Relaxed point defects in MgSiAl6As8 (P-42m)

Each is one defect in a periodic cell, named by the atoms that it adds and removes. Nearby atoms may have rearranged, and its site needn't be the most stable one. Unless it was free, the lattice is the bulk crystal's, which may come from another functional.

Mg in place of one Si atom (Al72As96Mg13Si11, charge -1, atomic moments summing to 0.5 μB), relaxed in r2SCAN:
192
Lattice="11.446 0 0 0 11.446 0 0 0 33.7053" pbc="T T T"
Mg 11.445 0.001 0.033
As 7.193 1.537 1.321
As 9.908 4.253 1.321
As 1.535 7.195 1.321
As 4.251 9.911 1.321
As 1.545 1.548 1.398
As 4.196 4.198 1.391
As 7.247 7.249 1.391
As 9.898 9.9 1.398
Al 8.56 0.067 2.736
Al 11.379 2.886 2.736
Al 0.064 8.562 2.735
Al 2.883 11.381 2.736
Al 5.717 2.855 2.785
Al 2.853 5.719 2.785
Al 8.591 5.729 2.785
Al 5.726 8.593 2.785
As 10.046 1.399 4.034
As 1.398 10.047 4.034
As 4.385 1.306 4.163
As 1.304 4.387 4.163
As 7.053 4.393 4.176
As 4.391 7.054 4.176
As 10.139 7.06 4.163
As 7.058 10.142 4.163
Mg 2.814 2.816 5.534
Mg 8.609 2.837 5.505
Mg 2.835 8.61 5.506
Mg 8.629 8.632 5.534
Mg -0.001 0 5.581
Si 5.721 0.001 5.615
Si 5.722 5.724 5.588
Si 11.445 5.724 5.615
As 7.099 1.354 7.004
As 10.092 4.347 7.004
As 4.354 4.355 7.001
As 1.352 7.101 7.004
As 7.09 7.092 7
As 4.345 10.093 7.004
As 1.434 1.435 7.207
As 10.01 10.012 7.207
Al 5.732 2.846 8.4
Al 2.844 5.733 8.399
Al 8.599 5.714 8.4
Al 5.712 8.601 8.399
Al 2.906 0.022 8.475
Al 0.02 2.907 8.475
Al 11.424 8.54 8.476
Al 8.538 11.426 8.475
As 9.976 1.47 9.845
As 7.181 4.265 9.818
As 4.263 7.182 9.817
As 1.469 9.977 9.845
As 4.313 1.469 9.882
As 1.467 4.314 9.882
As 9.977 7.133 9.882
As 7.131 9.979 9.882
Al -0.001 0 11.195
Al 5.722 5.724 11.188
Al 5.722 0.001 11.262
Al 2.871 2.872 11.275
Al 8.579 2.866 11.276
Al -0.001 5.724 11.262
Al 2.865 8.58 11.276
Al 8.573 8.575 11.275
As 1.421 1.423 12.644
As 10.023 10.024 12.644
As 7.153 1.428 12.677
As 4.312 4.312 12.656
As 10.018 4.292 12.677
As 7.133 7.134 12.656
As 1.426 7.154 12.677
As 4.291 10.019 12.677
Al 2.849 0.002 14.06
Al 0.001 2.85 14.06
Al 5.723 2.868 14.063
Al 2.867 5.724 14.063
Al 8.578 5.722 14.063
Al 5.721 8.579 14.063
Al 11.444 8.596 14.06
Al 8.595 11.445 14.06
As 4.286 1.434 15.464
As 10.018 1.427 15.476
As 1.433 4.287 15.464
As 7.154 4.292 15.476
As 4.291 7.155 15.476
As 10.011 7.16 15.464
As 1.426 10.019 15.476
As 7.158 10.012 15.464
Al -0.001 0 16.881
Al 5.722 0 16.863
Al 2.86 2.861 16.871
Al 8.585 2.86 16.871
Al -0.001 5.723 16.863
Al 5.722 5.723 16.876
Al 2.859 8.587 16.871
Al 8.584 8.585 16.871
As 1.433 1.434 18.281
As 7.153 1.431 18.274
As 4.289 4.29 18.278
As 10.015 4.292 18.274
As 1.43 7.155 18.274
As 7.156 7.157 18.278
As 4.291 10.016 18.274
As 10.011 10.012 18.281
Al 2.862 0 19.681
Al 8.582 0 19.681
Al -0.001 2.864 19.682
Al 5.722 2.861 19.68
Al 2.86 5.724 19.68
Al 8.585 5.723 19.679
Al -0.001 8.583 19.681
Al 5.722 8.586 19.68
As 4.303 1.42 21.084
As 10.025 1.42 21.084
As 1.419 4.305 21.084
As 7.143 4.303 21.083
As 4.301 7.144 21.083
As 10.026 7.142 21.084
As 1.419 10.026 21.084
As 7.141 10.027 21.084
Al -0.001 0 22.523
Al 5.722 0.001 22.523
Al 2.861 2.862 22.456
Al 8.584 2.862 22.458
Al 5.722 5.723 22.522
Al 11.445 5.723 22.522
Al 2.86 8.585 22.458
Al 8.583 8.584 22.456
As 1.459 1.46 23.891
As 7.18 1.458 23.89
As 4.263 4.265 23.89
As 9.987 4.265 23.89
As 1.457 7.181 23.889
As 7.181 7.182 23.89
As 4.265 9.988 23.889
As 9.985 9.987 23.89
Al 2.862 0 25.298
Al 8.582 0 25.298
Al -0.001 2.863 25.298
Al 5.722 2.86 25.298
Al 2.859 5.723 25.299
Al 8.585 5.724 25.298
Al -0.001 8.583 25.298
Al 5.722 8.586 25.298
As 4.358 1.364 26.692
As 10.078 1.367 26.687
As 1.363 4.359 26.693
As 7.09 4.356 26.687
As 4.354 7.091 26.687
As 10.081 7.088 26.692
As 1.366 10.079 26.687
As 7.086 10.083 26.693
Si -0.001 0.001 28.056
Si 5.721 0.001 28.07
Mg 2.855 2.856 28.148
Mg 8.584 2.861 28.15
Si 5.722 5.723 28.052
Si 11.445 5.723 28.07
Mg 8.589 8.59 28.148
Mg 2.86 8.585 28.15
As 1.315 1.317 29.49
As 7.047 1.321 29.5
As 4.399 4.401 29.475
As 10.124 4.398 29.5
As 1.32 7.049 29.5
As 7.045 7.047 29.476
As 4.396 10.125 29.501
As 10.128 10.13 29.49
Al 8.597 0.003 30.89
Al 11.442 2.849 30.891
Al 5.716 2.868 30.874
Al 2.867 5.718 30.874
Al 8.577 5.729 30.874
Al 0.002 8.599 30.89
Al 5.727 8.579 30.875
Al 2.846 11.444 30.89
As 4.18 1.542 32.242
As 1.541 4.181 32.242
As 7.24 4.205 32.248
As 4.203 7.242 32.248
As 9.903 7.266 32.242
As 7.265 9.904 32.242
As 9.917 1.528 32.288
As 1.526 9.919 32.288
Mg 5.722 0.001 33.602
Mg 11.445 5.723 33.602
Si 2.861 2.862 33.684
Si 8.565 2.881 33.674
Mg 5.721 5.724 33.691
Si 2.878 8.567 33.674
Si 8.583 8.584 33.685

Al in place of one As atom (Al73As95Mg12Si12, charge -2), relaxed in r2SCAN:
192
Lattice="11.446 0 0 0 11.446 0 0 0 33.7053" pbc="T T T"
Si 8.56 2.848 0.012
Mg 5.733 5.731 0.011
Mg 11.445 5.739 0.035
Si 2.849 8.558 0.011
Mg 5.74 11.443 0.035
As 1.539 1.538 1.394
As 4.203 4.203 1.441
As 9.904 4.189 1.424
As 7.275 7.275 1.419
As 4.189 9.902 1.423
As 9.962 9.962 1.39
As 7.238 1.538 1.47
As 1.538 7.238 1.47
Al 2.858 0.004 2.786
Al 8.601 0.004 2.799
Al 0.005 2.857 2.786
Al 5.711 2.863 2.83
Al 2.863 5.711 2.83
Al 8.586 5.725 2.8
Al 0.004 8.601 2.799
Al 5.726 8.586 2.8
As 4.382 1.32 4.211
As 10.132 1.328 4.201
As 1.321 4.381 4.211
As 7.05 4.407 4.207
As 4.407 7.05 4.207
As 10.121 7.055 4.194
As 1.328 10.131 4.201
As 7.056 10.121 4.194
Mg 8.587 2.861 5.546
Mg 2.861 8.587 5.545
Si 0.004 0.004 5.629
Mg 2.856 2.855 5.571
Si 5.727 5.726 5.633
Si 11.443 5.723 5.621
Mg 8.582 8.582 5.555
Si 5.723 11.443 5.621
As 1.36 1.359 7.025
As 7.085 1.362 7.005
As 4.362 4.361 7.014
As 10.08 4.362 7.01
As 1.362 7.085 7.005
As 7.087 7.087 7.02
As 4.363 10.08 7.01
As 10.083 10.083 7.01
Al 8.583 0 8.403
Al 5.724 2.859 8.405
Al 11.442 2.863 8.408
Al 2.859 5.723 8.405
Al 8.585 5.722 8.409
Al 0 8.583 8.403
Al 5.722 8.584 8.409
Al 2.864 11.442 8.407
As 4.264 1.457 9.817
As 9.983 1.459 9.818
As 1.457 4.264 9.817
As 7.182 4.261 9.818
As 4.262 7.181 9.818
As 9.988 7.182 9.818
As 1.46 9.983 9.818
As 7.182 9.987 9.818
Al 5.721 5.721 11.189
Al 11.445 5.722 11.189
Al 5.722 11.444 11.189
Al 11.445 11.444 11.186
Al 2.86 2.859 11.252
Al 8.581 2.859 11.256
Al 2.859 8.581 11.256
Al 8.583 8.583 11.253
As 1.418 1.418 12.627
As 7.141 1.418 12.629
As 4.3 4.299 12.627
As 10.024 4.3 12.628
As 1.419 7.14 12.629
As 7.142 7.142 12.628
As 4.301 10.024 12.628
As 10.024 10.023 12.627
Al 5.721 2.859 14.035
Al 11.444 2.859 14.036
Al 2.859 5.72 14.035
Al 8.583 5.72 14.035
Al 5.721 8.582 14.036
Al 11.444 8.581 14.034
Al 2.859 11.444 14.036
Al 8.582 11.443 14.034
As 4.289 1.43 15.438
As 10.009 1.429 15.436
As 1.431 4.288 15.439
As 7.154 4.287 15.437
As 4.288 7.153 15.437
As 10.012 7.153 15.438
As 1.43 10.009 15.436
As 7.154 10.011 15.439
Al 2.859 2.858 16.849
Al 5.72 5.719 16.847
Al 8.582 8.581 16.849
Al 11.44 11.44 16.846
Al 8.581 2.856 16.85
Al 11.443 5.72 16.851
Al 2.857 8.58 16.85
Al 5.72 11.442 16.852
As 1.426 1.425 18.24
As 4.288 4.287 18.249
As 10.011 4.284 18.249
As 7.152 7.151 18.245
As 4.285 10.009 18.249
As 10.01 10.009 18.25
As 7.153 1.428 18.253
As 1.429 7.151 18.253
Al 11.444 2.85 19.661
Al 5.718 2.857 19.669
Al 2.859 5.716 19.669
Al 8.577 5.716 19.661
Al 5.718 8.576 19.662
Al 11.441 8.58 19.67
Al 2.851 11.443 19.661
Al 8.581 11.44 19.67
As 4.286 1.419 21.056
As 10.026 1.414 21.063
As 1.42 4.285 21.057
As 7.137 4.302 21.064
As 4.303 7.135 21.064
As 10.019 7.13 21.058
As 1.416 10.024 21.063
As 7.132 10.018 21.059
Al 8.578 2.854 22.447
Al 2.856 8.577 22.447
Al 8.571 8.569 22.443
Al 2.856 2.855 22.468
Al 5.714 5.713 22.529
Al 11.439 5.698 22.502
Al 5.7 11.438 22.502
Al 11.445 11.443 22.524
As 7.148 1.457 23.847
As 1.459 7.146 23.847
As 1.454 1.454 23.896
As 4.26 4.259 23.899
As 9.986 4.251 23.879
As 7.173 7.171 23.89
As 4.253 9.984 23.88
As 9.974 9.972 23.856
Al 8.551 -0.001 25.25
Al 0.001 8.549 25.25
Al 5.716 2.845 25.32
Al 11.433 2.848 25.327
Al 2.846 5.716 25.321
Al 8.581 5.704 25.308
Al 5.706 8.579 25.308
Al 2.849 11.432 25.327
As 10.029 1.329 26.634
As 1.331 10.026 26.633
As 4.344 1.37 26.716
As 1.372 4.343 26.716
As 7.093 4.343 26.715
As 4.345 7.092 26.715
As 10.086 7.082 26.67
As 7.082 10.085 26.67
Si 11.425 11.422 28.009
Si 5.735 0.002 28.079
Si 0.003 5.734 28.077
Si 5.729 5.728 28.093
Mg 8.556 8.555 28.126
Mg 8.639 2.852 28.172
Mg 2.852 8.637 28.172
Mg 2.844 2.843 28.255
As 7.063 1.334 29.514
As 4.414 4.414 29.519
As 10.111 4.457 29.525
As 7.05 7.049 29.531
As 1.334 7.06 29.514
As 4.458 10.108 29.525
As 10.075 10.073 29.463
Al 1.24 1.238 29.558
Al 8.641 0.024 30.887
Al 2.937 0.056 30.869
Al 0.056 2.934 30.87
Al 5.745 2.882 30.915
Al 2.882 5.744 30.916
Al 8.604 5.761 30.915
Al 0.027 8.64 30.887
Al 5.763 8.602 30.914
As 4.263 1.549 32.341
As 9.927 1.61 32.275
As 7.265 4.227 32.306
As 1.549 4.261 32.341
As 4.229 7.264 32.306
As 9.956 7.282 32.304
As 1.613 9.927 32.274
As 7.284 9.954 32.305
Mg 0.041 0.04 33.582
Si 2.885 2.884 33.692
Si 8.615 8.613 33.702

Al in place of one As atom (Al73As95Mg12Si12, charge -1, atomic moments summing to 0.3 μB), relaxed in r2SCAN:
192
Lattice="11.446 0 0 0 11.446 0 0 0 33.7053" pbc="T T T"
Mg 5.755 -0.001 0.033
Si 8.579 2.867 0.017
Mg 5.734 5.733 0.015
Mg 0.001 5.754 0.033
Si 2.868 8.578 0.016
Si 8.614 8.613 0
As 1.541 1.54 1.401
As 4.206 4.206 1.436
As 9.919 4.203 1.427
As 7.275 7.275 1.416
As 4.204 9.918 1.427
As 9.954 9.953 1.401
As 7.259 1.541 1.453
As 1.542 7.258 1.452
Al 2.864 0.008 2.795
Al 8.606 0.008 2.806
Al 0.01 2.863 2.795
Al 5.724 2.868 2.821
Al 2.869 5.723 2.821
Al 8.59 5.733 2.805
Al 0.009 8.605 2.806
Al 5.734 8.59 2.806
As 4.396 1.327 4.201
As 10.136 1.332 4.201
As 1.327 4.395 4.201
As 7.054 4.41 4.201
As 4.411 7.053 4.202
As 10.128 7.058 4.193
As 1.332 10.135 4.201
As 7.059 10.127 4.194
Mg 8.589 2.864 5.547
Mg 2.865 8.589 5.547
Si 0.007 0.007 5.632
Si 5.726 0.001 5.622
Mg 2.861 2.86 5.561
Si 0.001 5.726 5.622
Si 5.727 5.726 5.632
Mg 8.586 8.585 5.554
As 1.366 1.365 7.018
As 7.089 1.364 7.003
As 4.363 4.362 7.01
As 10.083 4.364 7.006
As 1.365 7.088 7.003
As 7.089 7.088 7.012
As 4.365 10.082 7.006
As 10.086 10.085 7.006
Al 8.585 0.001 8.402
Al 5.725 2.86 8.403
Al 11.444 2.864 8.406
Al 2.861 5.724 8.403
Al 8.586 5.723 8.406
Al 0.002 8.585 8.402
Al 5.724 8.585 8.407
Al 2.865 11.444 8.406
As 4.265 1.459 9.814
As 9.985 1.46 9.815
As 1.459 4.264 9.814
As 7.182 4.262 9.814
As 4.263 7.182 9.814
As 9.989 7.183 9.813
As 1.461 9.984 9.814
As 7.183 9.988 9.814
Al -0.001 5.721 11.186
Al 5.721 5.721 11.186
Al 5.722 11.444 11.186
Al 11.445 11.444 11.184
Al 2.859 2.859 11.251
Al 8.582 2.859 11.253
Al 2.859 8.581 11.253
Al 8.583 8.583 11.25
As 1.418 1.418 12.626
As 7.141 1.418 12.627
As 4.3 4.299 12.626
As 10.024 4.301 12.627
As 1.418 7.14 12.628
As 7.142 7.142 12.627
As 4.301 10.023 12.626
As 10.023 10.023 12.626
Al 5.72 2.858 14.034
Al 11.444 2.859 14.034
Al 2.858 5.719 14.034
Al 8.582 5.72 14.035
Al 5.72 8.581 14.035
Al 11.443 8.581 14.033
Al 2.859 11.442 14.034
Al 8.581 11.442 14.034
As 4.287 1.429 15.44
As 10.01 1.428 15.437
As 1.43 4.287 15.441
As 7.153 4.285 15.439
As 4.286 7.151 15.439
As 10.011 7.152 15.44
As 1.429 10.009 15.437
As 7.153 10.009 15.44
Al 8.58 2.854 16.849
Al 5.719 5.718 16.847
Al 2.855 8.579 16.849
Al 11.439 11.438 16.846
Al 2.856 2.856 16.851
Al 11.441 5.718 16.851
Al 8.58 8.579 16.85
Al 5.719 11.441 16.851
As 1.423 1.422 18.247
As 7.15 7.149 18.25
As 7.151 1.427 18.255
As 4.287 4.286 18.251
As 10.008 4.282 18.251
As 1.428 7.15 18.255
As 4.283 10.007 18.251
As 10.009 10.008 18.253
Al 11.438 2.847 19.662
Al 5.716 2.855 19.667
Al 2.856 5.714 19.667
Al 8.575 5.713 19.662
Al 5.714 8.574 19.662
Al 11.44 8.578 19.668
Al 2.848 11.436 19.662
Al 8.579 11.438 19.668
As 4.284 1.415 21.057
As 10.016 1.414 21.072
As 1.416 4.283 21.057
As 7.132 4.299 21.069
As 4.301 7.131 21.069
As 10.017 7.129 21.059
As 1.415 10.015 21.073
As 7.13 10.016 21.06
Al 8.568 8.566 22.438
Al 2.853 2.852 22.458
Al 8.566 2.852 22.454
Al 5.712 5.711 22.528
Al 11.436 5.696 22.496
Al 2.854 8.565 22.453
Al 5.698 11.435 22.496
Al 11.44 11.439 22.517
As 1.453 1.451 23.89
As 7.132 1.453 23.861
As 4.253 4.253 23.899
As 9.976 4.259 23.878
As 1.454 7.131 23.861
As 7.171 7.17 23.891
As 4.26 9.974 23.878
As 9.97 9.969 23.854
Al 11.434 8.539 25.24
Al 8.541 11.432 25.24
Al 5.697 2.843 25.325
Al 11.424 2.85 25.299
Al 2.844 5.696 25.325
Al 8.571 5.706 25.308
Al 5.707 8.57 25.308
Al 2.852 11.422 25.3
As 10.014 1.34 26.611
As 1.342 10.013 26.611
As 4.326 1.35 26.73
As 1.35 4.324 26.73
As 7.083 4.338 26.713
As 4.34 7.081 26.713
As 10.074 7.086 26.678
As 7.088 10.073 26.678
Si 11.437 11.436 27.931
Si 5.721 5.72 28.087
Si 11.439 5.741 28.078
Si 5.742 11.438 28.078
Mg 8.63 2.853 28.164
Mg 2.855 8.629 28.164
Mg 8.585 8.583 28.155
Mg 2.855 2.854 28.252
As 7.061 1.333 29.512
As 4.414 4.412 29.549
As 10.094 4.466 29.518
As 7.05 7.049 29.517
As 1.335 7.061 29.512
As 4.468 10.093 29.519
As 10.131 10.129 29.478
Al 1.182 1.18 29.61
Al 2.97 0.022 30.889
Al 8.633 0.03 30.891
Al 5.757 2.877 30.927
Al 0.024 2.968 30.889
Al 2.878 5.756 30.927
Al 8.594 5.768 30.916
Al 0.031 8.632 30.89
Al 5.77 8.593 30.916
As 4.265 1.548 32.344
As 9.927 1.597 32.287
As 7.272 4.228 32.31
As 1.549 4.264 32.344
As 4.229 7.27 32.31
As 9.951 7.287 32.298
As 1.598 9.926 32.286
As 7.289 9.95 32.298
Mg 0.032 0.031 33.628
Si 2.885 2.884 33.701

Si in place of one Mg atom (Al72As96Mg11Si13, charge +2), relaxed in r2SCAN:
192
Lattice="11.446 0 0 0 11.446 0 0 0 33.7053" pbc="T T T"
Si 8.582 2.859 -0.001
Si 2.858 8.583 -0.002
As 1.526 1.526 1.373
As 7.229 1.523 1.424
As 4.192 4.194 1.372
As 9.933 4.2 1.422
As 1.523 7.229 1.425
As 7.262 7.262 1.435
As 4.199 9.934 1.422
As 9.906 9.907 1.436
Al 2.813 0.005 2.769
Al 8.57 0.002 2.795
Al 0.003 2.812 2.768
Al 5.711 2.908 2.772
Al 2.907 5.712 2.774
Al 8.597 5.721 2.795
Al 0.002 8.57 2.794
Al 5.721 8.598 2.795
As 10.117 1.334 4.176
As 7.053 4.383 4.174
As 10.181 6.987 4.196
As 4.384 7.054 4.174
As 1.333 10.118 4.175
As 6.987 10.181 4.196
As 4.301 1.416 4.261
As 1.413 4.3 4.26
Mg 8.585 2.859 5.548
Mg 2.859 8.585 5.547
Mg 8.581 8.581 5.525
Si 0.019 0.019 5.561
Si 2.865 2.867 5.571
Si 5.698 5.698 5.553
Si 5.697 0.022 5.694
Si 0.023 5.698 5.695
As 1.456 1.456 6.943
As 7.093 1.371 7.01
As 4.272 4.27 6.954
As 10.074 4.348 7.011
As 7.042 7.043 6.965
As 1.371 7.094 7.011
As 4.348 10.073 7.012
As 10.118 10.118 6.967
Al 2.914 0.004 8.432
Al 5.719 2.803 8.435
Al 0.004 2.913 8.432
Al 2.804 5.718 8.434
Al 8.566 5.729 8.402
Al 5.73 8.566 8.403
Al 11.439 8.601 8.404
Al 8.602 11.44 8.403
As 4.264 1.454 9.845
As 10.013 1.453 9.785
As 1.454 4.264 9.845
As 7.155 4.269 9.783
As 4.269 7.154 9.783
As 9.975 7.192 9.787
As 1.454 10.012 9.785
As 7.193 9.976 9.786
Al 0.004 0.003 11.21
Al 8.583 2.861 11.234
Al 5.719 5.719 11.209
Al 11.426 5.743 11.206
Al 2.862 8.583 11.234
Al 5.743 11.426 11.206
Al 2.861 2.861 11.295
Al 8.584 8.584 11.261
As 1.418 1.417 12.636
As 7.157 1.418 12.611
As 4.304 4.304 12.636
As 10.01 4.304 12.61
As 7.143 7.143 12.62
As 1.418 7.157 12.611
As 4.304 10.011 12.61
As 10.026 10.025 12.62
Al 8.589 0 14.046
Al 5.732 2.856 14.045
Al 11.436 2.866 14.044
Al 2.857 5.732 14.045
Al 8.579 5.721 14.046
Al 0.001 8.589 14.047
Al 5.721 8.579 14.046
Al 2.867 11.436 14.044
As 4.295 1.427 15.433
As 10.012 1.435 15.441
As 1.427 4.295 15.433
As 7.157 4.287 15.442
As 4.288 7.157 15.442
As 10.014 7.154 15.435
As 1.435 10.013 15.441
As 7.154 10.013 15.435
Al 2.861 2.862 16.85
Al 0.001 0.001 16.859
Al 8.585 2.861 16.864
Al 5.722 5.721 16.858
Al 11.444 5.724 16.859
Al 2.861 8.585 16.863
Al 8.584 8.584 16.855
Al 5.724 11.444 16.859
As 1.434 1.434 18.253
As 7.154 1.431 18.258
As 4.289 4.288 18.254
As 10.014 4.292 18.258
As 1.431 7.155 18.258
As 7.155 7.155 18.254
As 4.291 10.014 18.258
As 10.013 10.013 18.255
Al 2.862 0.001 19.671
Al 8.585 -0.001 19.672
Al 0.001 2.862 19.671
Al 5.721 2.861 19.671
Al 2.861 5.721 19.671
Al 8.584 5.724 19.671
Al -0.001 8.585 19.672
Al 5.724 8.584 19.671
As 4.302 1.42 21.075
As 10.027 1.42 21.074
As 1.42 4.303 21.075
As 7.142 4.303 21.074
As 4.303 7.142 21.074
As 10.025 7.143 21.075
As 1.42 10.027 21.074
As 7.143 10.026 21.075
Al -0.001 0 22.517
Al 5.723 0 22.517
Al 2.861 2.861 22.452
Al 8.584 2.861 22.452
Al 0 5.723 22.517
Al 5.723 5.723 22.517
Al 2.861 8.584 22.452
Al 8.584 8.585 22.453
As 1.458 1.459 23.892
As 7.181 1.459 23.893
As 4.263 4.264 23.893
As 9.987 4.264 23.893
As 1.459 7.181 23.893
As 7.182 7.182 23.893
As 4.264 9.988 23.893
As 9.987 9.987 23.893
Al 2.861 0.001 25.297
Al 8.583 0 25.297
Al 0.001 2.861 25.298
Al 5.721 2.861 25.298
Al 2.861 5.721 25.298
Al 8.585 5.723 25.297
Al 0 8.583 25.297
Al 5.723 8.585 25.297
As 4.354 1.368 26.708
As 10.08 1.365 26.703
As 1.368 4.354 26.708
As 7.088 4.358 26.702
As 4.357 7.088 26.703
As 10.08 7.089 26.706
As 1.365 10.081 26.703
As 7.088 10.081 26.706
Si 5.721 0.001 28.066
Mg 8.584 2.861 28.147
Si 0 5.721 28.066
Si 5.724 5.724 28.064
Mg 2.861 8.584 28.146
Si 11.443 11.444 28.064
Mg 2.861 2.861 28.163
Mg 8.583 8.584 28.153
As 1.314 1.315 29.521
As 7.046 1.321 29.516
As 4.406 4.407 29.522
As 10.122 4.401 29.516
As 1.32 7.046 29.516
As 7.042 7.043 29.519
As 4.4 10.123 29.516
As 10.124 10.125 29.519
Al 5.732 2.865 30.89
Al 11.436 2.857 30.891
Al 2.864 5.732 30.89
Al 8.585 5.723 30.89
Al 5.723 8.586 30.891
Al 11.443 8.582 30.891
Al 2.856 11.437 30.89
Al 8.582 11.444 30.891
As 4.198 1.525 32.277
As 9.91 1.523 32.304
As 1.524 4.198 32.279
As 7.257 4.2 32.305
As 4.199 7.258 32.305
As 9.913 7.253 32.293
As 1.521 9.911 32.303
As 7.253 9.914 32.294
Si 2.859 2.859 33.656
Mg 5.742 5.743 33.687
Mg 11.444 5.723 33.67
Si 8.584 8.584 33.694
Mg 5.722 11.444 33.67
Mg 11.423 11.424 33.686

Si in place of one Mg atom (Al72As96Mg11Si13, charge +1, atomic moments summing to 0.4 μB), relaxed in r2SCAN:
192
Lattice="11.446 0 0 0 11.446 0 0 0 33.7053" pbc="T T T"
Si 8.583 2.861 0.014
Si 2.861 8.583 0.014
As 1.524 1.524 1.385
As 7.219 1.539 1.433
As 4.197 4.197 1.384
As 9.949 4.181 1.434
As 1.539 7.219 1.433
As 7.263 7.263 1.437
As 4.181 9.949 1.434
As 9.904 9.904 1.436
Al 2.798 0.016 2.817
Al 8.563 0.011 2.793
Al 0.016 2.799 2.817
Al 5.706 2.922 2.816
Al 2.922 5.706 2.816
Al 8.603 5.709 2.793
Al 0.011 8.563 2.793
Al 5.709 8.603 2.793
As 10.104 1.305 4.186
As 7.062 4.416 4.187
As 10.198 6.968 4.176
As 4.416 7.062 4.187
As 1.305 10.104 4.186
As 6.968 10.198 4.176
As 4.277 1.445 4.285
As 1.445 4.278 4.286
Mg 8.583 8.584 5.446
Mg 8.583 2.861 5.54
Mg 2.86 8.584 5.54
Si 5.776 5.775 5.609
Si 11.391 11.392 5.608
Si 5.684 0.037 5.687
Si 2.86 2.859 5.676
Si 0.036 5.684 5.687
As 1.388 1.388 6.893
As 4.332 4.332 6.891
As 7.09 1.372 7.01
As 10.077 4.348 7.01
As 1.372 7.089 7.01
As 7.141 7.141 6.976
As 10.026 10.026 6.976
As 4.349 10.077 7.01
Al 2.882 0.021 8.395
Al 5.699 2.84 8.394
Al 0.021 2.882 8.395
Al 2.839 5.7 8.395
Al 8.587 5.75 8.398
Al 5.75 8.587 8.398
Al 11.417 8.58 8.397
Al 8.58 11.417 8.397
As 10.009 1.445 9.765
As 4.26 1.461 9.818
As 1.461 4.26 9.818
As 7.158 4.275 9.765
As 4.276 7.158 9.765
As 9.988 7.18 9.819
As 1.445 10.009 9.765
As 7.18 9.988 9.819
Al 0.001 0.001 11.187
Al 8.584 2.861 11.206
Al 5.721 5.721 11.187
Al 11.443 5.725 11.2
Al 2.861 8.584 11.206
Al 5.724 11.442 11.2
Al 2.861 2.861 11.269
Al 8.584 8.584 11.261
As 1.417 1.417 12.625
As 7.154 1.429 12.605
As 4.305 4.305 12.625
As 10.013 4.293 12.606
As 7.139 7.14 12.621
As 1.429 7.154 12.605
As 4.293 10.013 12.606
As 10.028 10.028 12.621
Al 8.586 0.005 14.033
Al 5.731 2.862 14.034
Al 11.437 2.86 14.034
Al 2.862 5.731 14.034
Al 8.582 5.717 14.033
Al 0.005 8.586 14.033
Al 5.717 8.582 14.033
Al 2.86 11.437 14.034
As 4.293 1.429 15.429
As 10.012 1.433 15.442
As 1.429 4.293 15.429
As 7.156 4.289 15.442
As 4.289 7.156 15.442
As 10.014 7.154 15.429
As 1.432 10.012 15.442
As 7.154 10.014 15.43
Al 2.861 2.861 16.843
Al 11.444 5.723 16.849
Al 8.584 8.584 16.846
Al 5.723 11.445 16.85
Al 0 0 16.855
Al 8.584 2.861 16.857
Al 5.722 5.722 16.854
Al 2.861 8.584 16.857
As 1.434 1.434 18.254
As 7.154 1.431 18.256
As 4.288 4.288 18.254
As 10.015 4.291 18.257
As 1.43 7.153 18.256
As 7.156 7.156 18.255
As 4.291 10.015 18.256
As 10.012 10.012 18.254
Al 2.862 0.001 19.668
Al 0.001 2.862 19.668
Al 5.722 2.861 19.668
Al 2.861 5.722 19.668
Al 8.585 5.724 19.668
Al 5.724 8.585 19.668
Al 11.445 8.583 19.668
Al 8.583 11.444 19.668
As 4.302 1.42 21.074
As 10.026 1.419 21.073
As 1.42 4.303 21.074
As 7.142 4.304 21.073
As 4.304 7.142 21.073
As 10.026 7.143 21.075
As 1.419 10.026 21.073
As 7.142 10.026 21.076
Al 5.722 0 22.517
Al 11.445 -0.001 22.516
Al 2.861 2.861 22.451
Al 8.584 2.861 22.451
Al 0 5.722 22.517
Al 5.723 5.723 22.516
Al 2.861 8.585 22.45
Al 8.584 8.584 22.452
As 1.458 1.458 23.891
As 7.18 1.46 23.892
As 4.263 4.264 23.891
As 9.988 4.263 23.893
As 1.46 7.181 23.892
As 7.181 7.182 23.893
As 4.262 9.988 23.892
As 9.986 9.986 23.893
Al 2.86 0.001 25.3
Al 8.583 0 25.299
Al 0.001 2.86 25.3
Al 5.72 2.862 25.3
Al 2.862 5.721 25.3
Al 8.585 5.723 25.299
Al 0 8.583 25.299
Al 5.722 8.586 25.299
As 4.352 1.37 26.707
As 10.08 1.364 26.702
As 1.37 4.352 26.707
As 7.088 4.358 26.702
As 4.357 7.088 26.702
As 10.081 7.087 26.705
As 1.363 10.08 26.702
As 7.087 10.082 26.705
Si 5.719 0.002 28.071
Si 0.002 5.72 28.071
Si 5.725 5.725 28.07
Si 11.443 11.444 28.071
Mg 2.861 2.861 28.173
Mg 8.584 2.861 28.152
Mg 2.861 8.584 28.151
Mg 8.583 8.584 28.157
As 1.314 1.315 29.525
As 7.045 1.322 29.517
As 4.408 4.408 29.524
As 10.122 4.4 29.517
As 1.322 7.045 29.516
As 7.044 7.044 29.521
As 4.4 10.122 29.517
As 10.123 10.124 29.521
Al 8.58 -0.001 30.901
Al 5.731 2.865 30.902
Al 11.435 2.856 30.903
Al 2.865 5.731 30.902
Al 8.587 5.723 30.901
Al 5.723 8.587 30.902
Al 11.445 8.58 30.9
Al 2.856 11.436 30.903
As 4.194 1.527 32.284
As 9.907 1.521 32.308
As 1.526 4.195 32.284
As 7.259 4.2 32.307
As 9.919 7.249 32.3
As 4.2 7.26 32.307
As 1.521 9.908 32.307
As 7.249 9.919 32.3
Mg 5.717 0.004 33.694
Si 2.86 2.861 33.679
Mg 0.003 5.717 33.694
Mg 5.742 5.743 33.701
Si 8.583 8.583 33.701
Mg 11.425 11.425 33.701
